Relaxed structures from a DFT study of an N dangling bond (backed by three Ga) near the interface of Si3N4 on the polar faces of GaN

They can include metastable forms and reference structures, such as a clean host or a free molecule. Learned potentials proposed many of the starting structures, and made any amorphous part.

A periodic cell (Ga150H41N292Si100, net moment 1 μB), relaxed in HSE06:
583
Lattice="11.0371 11.4701 0 -11.9201 11.4701 0 -0.2932 -0.2245 23.9293" pbc="T T T"
H -4.231 10.3 0.023
H 7.21 10.304 0.02
N -1.758 12.702 0.445
N 9.72 12.704 0.439
N 0.03 6.629 0.538
N -0.41 18.097 0.535
N -2.295 4.406 0.683
N -2.736 15.875 0.683
N 0.762 3.565 0.833
N 2.166 8.858 0.838
N -0.94 9.636 0.791
N -7.172 11.088 0.776
N 4.301 11.089 0.776
N -4.925 13.436 0.817
N 6.552 13.437 0.819
N -8.079 14.187 0.836
N 3.398 14.185 0.836
N 0.322 15.036 0.832
N -5.79 16.45 0.76
N 5.691 16.452 0.761
N 1.732 20.327 0.836
N 3.056 5.777 0.885
N -3.171 7.358 0.929
N -6.209 8.078 0.9
N 5.265 8.079 0.9
N -10.226 11.908 0.858
N 1.244 11.903 0.86
N 2.615 17.248 0.885
N -3.622 18.823 0.923
N -4.059 10.402 1.011
N 7.405 10.403 1.004
N -1.379 21.109 0.983
Ga -2.246 10.972 1.32
Ga 9.211 10.986 1.295
Ga -3.18 13.969 1.253
Ga 8.296 13.974 1.252
Ga -1.793 19.284 1.336
Ga 0.404 1.68 1.36
Ga -0.526 4.875 1.413
Ga 4.753 6.261 1.417
Ga 1.78 7.03 1.367
Ga -1.342 7.84 1.352
Ga -10.609 10.191 1.403
Ga 0.841 10.183 1.396
Ga -0.038 13.152 1.36
Ga -6.228 14.644 1.409
Ga 5.249 14.645 1.409
Ga -0.968 16.34 1.414
Ga 4.313 17.732 1.418
Ga 1.339 18.501 1.367
Ga 2.582 4.083 1.465
Ga -3.632 5.562 1.456
Ga -7.555 9.338 1.495
Ga 3.916 9.338 1.495
Ga -5.388 11.74 1.45
Ga 6.082 11.744 1.453
Ga -8.537 12.377 1.454
Ga 2.933 12.373 1.454
Ga 2.141 15.553 1.466
Ga -4.077 17.028 1.456
Ga -4.476 8.614 1.564
Ga 7 8.615 1.563
N 0.354 1.742 3.337
N -0.511 4.833 3.336
N -1.372 7.846 3.314
N -2.259 10.938 3.3
N 9.211 10.943 3.296
N -0.087 13.213 3.338
N -3.122 13.975 3.271
N 8.356 13.978 3.27
N -0.952 16.301 3.336
N -1.817 19.307 3.314
N 2.569 4 3.408
N -3.603 5.55 3.378
N 4.816 6.317 3.388
N 1.69 7.09 3.354
N -7.566 9.364 3.414
N 3.909 9.364 3.414
N 0.814 10.123 3.368
N -5.386 11.665 3.404
N 6.088 11.667 3.405
N -8.442 12.42 3.406
N 3.033 12.419 3.405
N -6.266 14.732 3.37
N 5.211 14.733 3.37
N 2.128 15.47 3.409
N -4.046 17.018 3.377
N 4.375 17.787 3.388
N 1.249 18.561 3.354
N 0.382 21.596 3.38
N -4.474 8.613 3.467
N 7.002 8.612 3.466
Ga 0.802 3.51 3.998
Ga -2.267 4.269 3.981
Ga 3.023 5.806 3.98
Ga -0.052 6.601 4.017
Ga -3.126 7.334 4.019
Ga 2.121 8.861 4.024
Ga -0.949 9.646 3.979
Ga -4.022 10.428 4.01
Ga 7.452 10.427 4.009
Ga -10.235 11.928 3.99
Ga 1.24 11.922 3.986
Ga -1.829 12.707 3.993
Ga 9.649 12.709 3.991
Ga -4.907 13.466 3.957
Ga 6.571 13.467 3.956
Ga -8.018 14.205 4.029
Ga 3.459 14.204 4.029
Ga 0.361 14.979 3.999
Ga -2.709 15.738 3.981
Ga -5.818 16.5 4.022
Ga 5.662 16.5 4.021
Ga 2.583 17.276 3.98
Ga -0.493 18.069 4.018
Ga -3.572 18.802 4.019
Ga 1.685 20.329 4.028
Ga -1.393 21.116 3.964
Ga -6.247 8.083 4.06
Ga 5.228 8.083 4.059
Ga -7.134 11.158 4.059
Ga 4.342 11.157 4.059
N -2.264 4.274 5.933
N 3.022 5.804 5.947
N -0.951 9.646 5.938
N -4.913 13.456 5.93
N 6.566 13.456 5.93
N -2.705 15.744 5.933
N 2.581 17.274 5.947
N -1.393 21.116 5.93
N -1.386 1.223 5.955
N 0.808 3.51 5.953
N -0.067 6.581 5.964
N -3.135 7.343 5.96
N -6.251 8.094 5.994
N 5.226 8.094 5.993
N -9.347 8.873 5.974
N 2.13 8.874 5.972
N -4.024 10.413 5.961
N 7.453 10.413 5.96
N -7.135 11.158 6.001
N 4.342 11.158 6.001
N -10.232 11.928 5.962
N 1.246 11.927 5.96
N -1.828 12.692 5.957
N -8.018 14.212 5.979
N 3.461 14.212 5.979
N 0.367 14.98 5.954
N -5.805 16.502 5.963
N 5.674 16.502 5.963
N -0.507 18.051 5.964
N -3.578 18.812 5.96
Ga 0.379 1.731 6.623
Ga -2.716 2.492 6.585
Ga 2.577 4.023 6.599
Ga -0.499 4.788 6.591
Ga -3.594 5.552 6.566
Ga 4.783 6.298 6.6
Ga 1.712 7.083 6.594
Ga -1.376 7.876 6.603
Ga -4.474 8.623 6.579
Ga 7.003 8.624 6.578
Ga -7.583 9.37 6.615
Ga 3.894 9.37 6.614
Ga -10.672 10.15 6.616
Ga 0.808 10.15 6.62
Ga -2.263 10.91 6.612
Ga 9.216 10.909 6.608
Ga -5.36 11.678 6.6
Ga 6.118 11.678 6.599
Ga -8.473 12.435 6.623
Ga 3.004 12.434 6.622
Ga -0.062 13.201 6.623
Ga -3.158 13.962 6.585
Ga -6.246 14.713 6.592
Ga 5.232 14.713 6.592
Ga 2.135 15.493 6.599
Ga -0.941 16.257 6.592
Ga -4.036 17.021 6.566
Ga 4.342 17.768 6.6
Ga 1.271 18.553 6.595
Ga -1.817 19.348 6.599
N -2.721 2.496 8.538
N -0.487 4.79 8.543
N -3.599 5.564 8.503
N -6.691 6.287 8.547
N 4.788 6.287 8.547
N 1.716 7.086 8.536
N -4.482 8.626 8.523
N 6.996 8.626 8.522
N -3.162 13.966 8.538
N -6.253 14.706 8.544
N 5.225 14.706 8.543
N -0.929 16.26 8.543
N -4.041 17.034 8.503
N 1.275 18.556 8.537
N -1.812 19.373 8.55
N 0.388 1.727 8.595
N 2.577 4.018 8.557
N -1.37 7.903 8.552
N -7.586 9.355 8.554
N 3.892 9.355 8.553
N -10.664 10.146 8.588
N 0.815 10.146 8.591
N -2.265 10.908 8.573
N 9.214 10.908 8.57
N -5.372 11.664 8.562
N 6.106 11.664 8.561
N -8.474 12.435 8.578
N 3.004 12.435 8.577
N -0.053 13.197 8.595
N 2.136 15.488 8.557
Ga -2.274 4.299 9.129
Ga -0.054 6.599 9.14
Ga -3.145 7.353 9.123
Ga -6.245 8.08 9.142
Ga 5.234 8.08 9.142
Ga -2.715 15.769 9.129
Ga -0.496 18.07 9.139
Ga -3.586 18.823 9.121
Ga -1.393 1.226 9.192
Ga 0.834 3.514 9.239
Ga -5.351 5.015 9.158
Ga 3.013 5.799 9.2
Ga -9.346 8.858 9.22
Ga 2.133 8.857 9.221
Ga -4.036 10.396 9.19
Ga 7.443 10.396 9.189
Ga -7.159 11.14 9.178
Ga 4.319 11.139 9.177
Ga -1.834 12.697 9.194
Ga -4.927 13.448 9.188
Ga 6.551 13.448 9.188
Ga -8.023 14.219 9.215
Ga 3.456 14.219 9.215
Ga 0.392 14.984 9.239
Ga -5.793 16.486 9.158
Ga 2.572 17.269 9.2
Ga -0.933 9.678 9.284
Ga -10.214 11.91 9.278
Ga 1.265 11.911 9.28
Ga -1.375 21.148 9.282
N -3.135 7.374 11.037
N -3.576 18.844 11.037
N -1.416 1.241 11.133
N -2.279 4.337 11.053
N -5.336 4.98 11.109
N 3.006 5.801 11.146
N -0.06 6.632 11.059
N -6.232 8.042 11.079
N 5.246 8.042 11.079
N -7.198 11.088 11.114
N 4.281 11.088 11.113
N -1.857 12.711 11.134
N -2.721 15.807 11.053
N -5.778 16.451 11.109
N 2.564 17.271 11.146
N -0.502 18.102 11.059
N 0.83 3.527 11.235
N -9.334 8.83 11.178
N 2.145 8.83 11.179
N -4.049 10.391 11.161
N 7.429 10.391 11.159
N -4.927 13.43 11.156
N 6.552 13.429 11.156
N -8.024 14.225 11.17
N 3.455 14.225 11.17
N 0.388 14.997 11.235
N -0.925 9.739 11.318
N -10.203 11.894 11.258
N 1.276 11.894 11.26
N -1.367 21.209 11.317
Ga -2.704 2.561 11.698
Ga -0.517 4.864 11.652
Ga -3.606 5.619 11.716
Ga -6.68 6.246 11.708
Ga 4.798 6.247 11.708
Ga -1.388 7.893 11.733
Ga -4.48 8.582 11.706
Ga 6.998 8.582 11.705
Ga -7.548 9.276 11.747
Ga 3.931 9.277 11.748
Ga -5.444 11.625 11.718
Ga 6.035 11.625 11.718
Ga -3.146 14.032 11.698
Ga -0.959 16.335 11.652
Ga -4.048 17.089 11.716
Ga -1.83 19.363 11.733
Ga 0.354 1.71 11.843
Ga 1.674 7.05 11.817
Ga -0.088 13.181 11.844
Ga -6.254 14.684 11.774
Ga 5.225 14.684 11.774
Ga 1.232 18.52 11.817
Ga 2.606 4.05 11.922
Ga -2.351 10.999 11.863
Ga 9.128 10.999 11.862
Ga -8.431 12.429 11.858
Ga 3.048 12.429 11.859
Ga 2.164 15.521 11.923
Ga -10.55 10.102 12.005
Ga 0.929 10.102 12.006
H 0.213 1.518 13.387
H -8.181 12.579 13.443
H 3.3 12.579 13.443
H -0.228 12.989 13.388
N -2.531 2.946 13.549
N -2.973 14.417 13.55
N -0.681 5.193 13.587
N -3.393 5.767 13.632
N -6.462 6.088 13.604
N 5.017 6.088 13.604
N -1.486 7.809 13.63
N -4.497 8.268 13.595
N 6.981 8.269 13.595
N -5.811 11.48 13.553
N 5.667 11.479 13.552
N -1.122 16.664 13.587
N -3.834 17.237 13.631
N -1.928 19.279 13.63
N 1.396 7.127 13.74
N -7.422 8.669 13.742
N 4.056 8.669 13.742
N 0.955 18.597 13.74
N 2.95 4.272 13.8
N 2.508 15.742 13.801
N -2.893 11.466 13.939
N 8.585 11.466 13.939
N -6.344 14.594 13.873
N 5.135 14.594 13.873
H -0.015 4.53 14.009
N -9.913 9.81 13.959
N 1.565 9.81 13.96
H -0.456 16.001 14.009
Si -2.322 4.567 14.078
H -7.215 9.602 14.126
H 4.264 9.602 14.126
H -5.374 14.848 14.091
H 6.104 14.847 14.091
Si -2.763 16.037 14.078
Si -3.08 7.407 14.151
Si -5.985 7.597 14.194
Si 5.493 7.598 14.194
Si -3.522 18.878 14.151
Si -0.222 6.83 14.264
Si -0.663 18.301 14.265
Si -7.368 16.108 14.361
Si 4.11 16.108 14.361
H 0.457 2.652 14.464
Si 2.381 8.333 14.481
H -2.155 10.972 14.487
H 9.324 10.971 14.487
H 0.015 14.122 14.464
Si 1.939 19.803 14.481
Si -4.517 11.178 14.623
Si 6.962 11.178 14.624
Si -6.31 12.804 14.587
Si 5.169 12.803 14.586
Si -3.077 13.184 14.714
Si 8.401 13.183 14.714
N 0.558 3.395 15.158
N 0.116 14.865 15.158
Si 2.178 3.907 15.272
Si -10.579 10.592 15.255
Si 0.899 10.593 15.255
N -4.656 12.842 15.288
N 6.822 12.842 15.288
Si 1.737 15.378 15.273
N -10.394 12.269 15.51
N 1.085 12.269 15.511
N -2.269 4.319 15.744
N -0.802 10.644 15.678
N -2.711 15.79 15.744
N -1.243 22.113 15.678
N -8.551 14.208 15.848
N 2.927 14.208 15.848
N -1.371 1.833 15.907
N -5.786 7.643 15.905
N 5.692 7.643 15.905
N -3.012 7.849 15.857
N -4.889 10.17 15.926
N 6.59 10.17 15.927
N -7.258 11.934 15.904
N 4.22 11.934 15.904
N -1.813 13.304 15.908
N -3.454 19.32 15.858
N -0.392 6.779 16.014
N -0.834 18.25 16.014
N -7.219 16.297 16.091
N 4.26 16.296 16.091
Si -0.86 3.456 16.172
N -8.673 8.037 16.17
N 2.805 8.037 16.171
Si -1.302 14.927 16.172
Si -0.094 0.8 16.282
Si -0.535 12.271 16.282
Si -8.895 12.646 16.28
Si 2.584 12.646 16.28
H -2.431 5.105 16.357
N 1.949 5.25 16.404
Si -4.442 8.583 16.437
Si 7.036 8.583 16.439
H -2.873 16.576 16.357
N 1.507 16.721 16.405
Si -1.674 7.576 16.898
Si -7.101 7.924 16.9
Si 4.377 7.925 16.9
N -10.189 10.021 16.894
N 1.289 10.022 16.895
Si -6.205 10.863 16.918
Si 5.274 10.862 16.918
Si -2.116 19.047 16.898
Si -7.388 14.806 16.985
Si 4.091 14.806 16.985
H -5.508 13.516 17.066
H 5.97 13.515 17.066
Si 3.443 5.39 17.206
Si 0.491 5.746 17.154
Si 3.002 16.86 17.206
Si 0.049 17.217 17.155
Si -0.362 10.193 17.298
Si -0.803 21.663 17.298
N -7.232 9.574 17.52
N 4.246 9.574 17.521
N -0.41 4.209 17.613
Si -8.966 9.159 17.597
Si 2.512 9.159 17.597
N -0.851 15.68 17.614
N -6.234 13.819 17.719
N 5.244 13.819 17.72
H -4.667 6.046 17.844
H -5.108 17.517 17.844
N -1.176 8.909 17.935
N -9.329 12.823 17.925
N 2.151 12.823 17.926
N -1.617 20.379 17.935
N -0.141 0.309 18.002
N -0.583 11.78 18.003
N -2.077 6.427 18.091
N 4.062 6.695 18.101
N -2.519 17.898 18.092
N 3.622 18.165 18.101
N 3.499 3.999 18.205
N -4.395 8.765 18.151
N 7.083 8.765 18.153
N -5.076 11.586 18.174
N 6.403 11.585 18.175
N 3.058 15.47 18.205
H -9.875 12.083 18.336
H 1.605 12.082 18.337
N 0.604 6.744 18.586
N 0.161 18.215 18.587
H -3.179 13.611 18.684
H 8.303 13.608 18.678
Si -3.547 5.988 18.799
Si -3.989 17.459 18.799
Si -4.11 10.358 18.876
Si 7.368 10.357 18.878
Si -9.242 14.194 18.94
Si 2.236 14.194 18.94
N -1.823 2.204 19.12
Si -1.414 3.886 19.051
N -2.265 13.676 19.12
Si -1.856 15.358 19.051
Si -6.019 12.744 19.152
Si 5.46 12.743 19.153
N -3.12 4.423 19.341
N -9.365 8.842 19.331
N 2.111 8.842 19.332
N -3.562 15.894 19.34
Si -1.109 0.679 19.42
Si -0.909 6.509 19.375
Si -1.552 12.151 19.419
Si -1.352 17.982 19.378
N -2.5 10.67 19.495
N 8.979 10.669 19.496
Si -1.37 9.294 19.635
Si -1.811 20.764 19.635
Si -4.975 8.121 19.716
Si 6.505 8.12 19.719
Si 4.278 6.274 19.822
Si 3.836 17.744 19.822
Si 1.604 7.262 19.935
Si 1.162 18.733 19.935
N 1.308 3.027 19.969
N -6.938 11.397 19.953
N 4.539 11.397 19.954
N 0.865 14.497 19.968
N -0.544 4.974 20.076
N -8.095 13.754 20.116
N 3.382 13.755 20.118
N -0.986 16.446 20.076
N -3.979 6.856 20.248
N -6.492 16.37 20.177
N 4.987 16.369 20.177
N -4.421 18.325 20.249
N 2.566 5.858 20.269
N -1.581 7.771 20.317
N -6.581 7.921 20.268
N 4.897 7.922 20.269
N -4.836 9.749 20.315
N 6.643 9.749 20.318
N 2.124 17.329 20.268
N -2.027 19.243 20.32
Si -4.366 4.042 20.438
N -5.518 13.947 20.363
N 5.959 13.946 20.364
Si -4.808 15.513 20.438
N -9.776 11.787 20.504
N 1.7 11.786 20.503
Si 1.129 4.655 20.612
N -0.024 9.887 20.583
Si -9.757 10.061 20.57
Si 1.721 10.06 20.572
Si 0.688 16.126 20.611
N -0.462 21.357 20.573
Si -6.693 9.736 20.799
Si 4.785 9.736 20.8
Si -8.143 12.195 20.8
Si 3.334 12.195 20.8
Si -7.02 14.829 20.756
Si 4.458 14.829 20.757
N -0.484 0.932 21.137
Si 1.135 1.597 21.053
H -0.382 10.699 21.099
N -0.926 12.402 21.137
Si 0.693 13.068 21.052
H -0.826 22.151 21.112
Si -2.786 7.368 21.468
N 0.696 7.358 21.547
H 0.151 8.217 21.496
Si -3.229 18.838 21.473
N 0.254 18.83 21.546
H -0.29 19.691 21.502
N -8.335 9.885 21.665
N 3.142 9.885 21.666
Si -4.214 10.087 21.913
Si 7.263 10.084 21.918
N -4.114 4.298 22.174
N -3.546 11.744 22.152
N 7.932 11.742 22.151
N -4.556 15.768 22.175
N 0.775 4.826 22.321
N -3.278 8.737 22.321
N 8.178 8.723 22.332
N 0.334 16.296 22.32
N -1.933 6.022 22.359
N -5.945 10.143 22.398
N 5.531 10.145 22.4
N -7.402 15.098 22.412
N 4.077 15.098 22.414
N -2.374 17.49 22.36
Si -1.668 1.251 22.5
N 1.677 2.298 22.537
N -1.356 3.028 22.523
H -4.349 12.287 22.484
H 7.127 12.29 22.468
N -7.843 12.404 22.475
N 3.633 12.404 22.475
Si -2.11 12.723 22.505
N 1.236 13.769 22.537
N -1.797 14.498 22.525
H -5.988 6.113 22.562
H 5.489 6.113 22.562
Si -0.167 6.23 22.641
Si -0.609 17.702 22.638
Si -2.507 4.392 22.836
Si -2.949 15.862 22.837
Si -6.134 16.186 22.938
Si 5.346 16.187 22.939
Si 0.38 3.348 23.04
Si -7.422 10.824 22.954
Si 4.053 10.825 22.955
Si -8.492 13.872 23.044
Si 2.987 13.872 23.044
Si -0.061 14.819 23.04
H 1.928 8.635 23.748
H -1.302 9.396 23.702
H 1.492 20.107 23.746
H -3.514 7.293 23.849
H -6.462 7.907 23.812
H 5.012 7.907 23.812
H -3.97 18.765 23.844
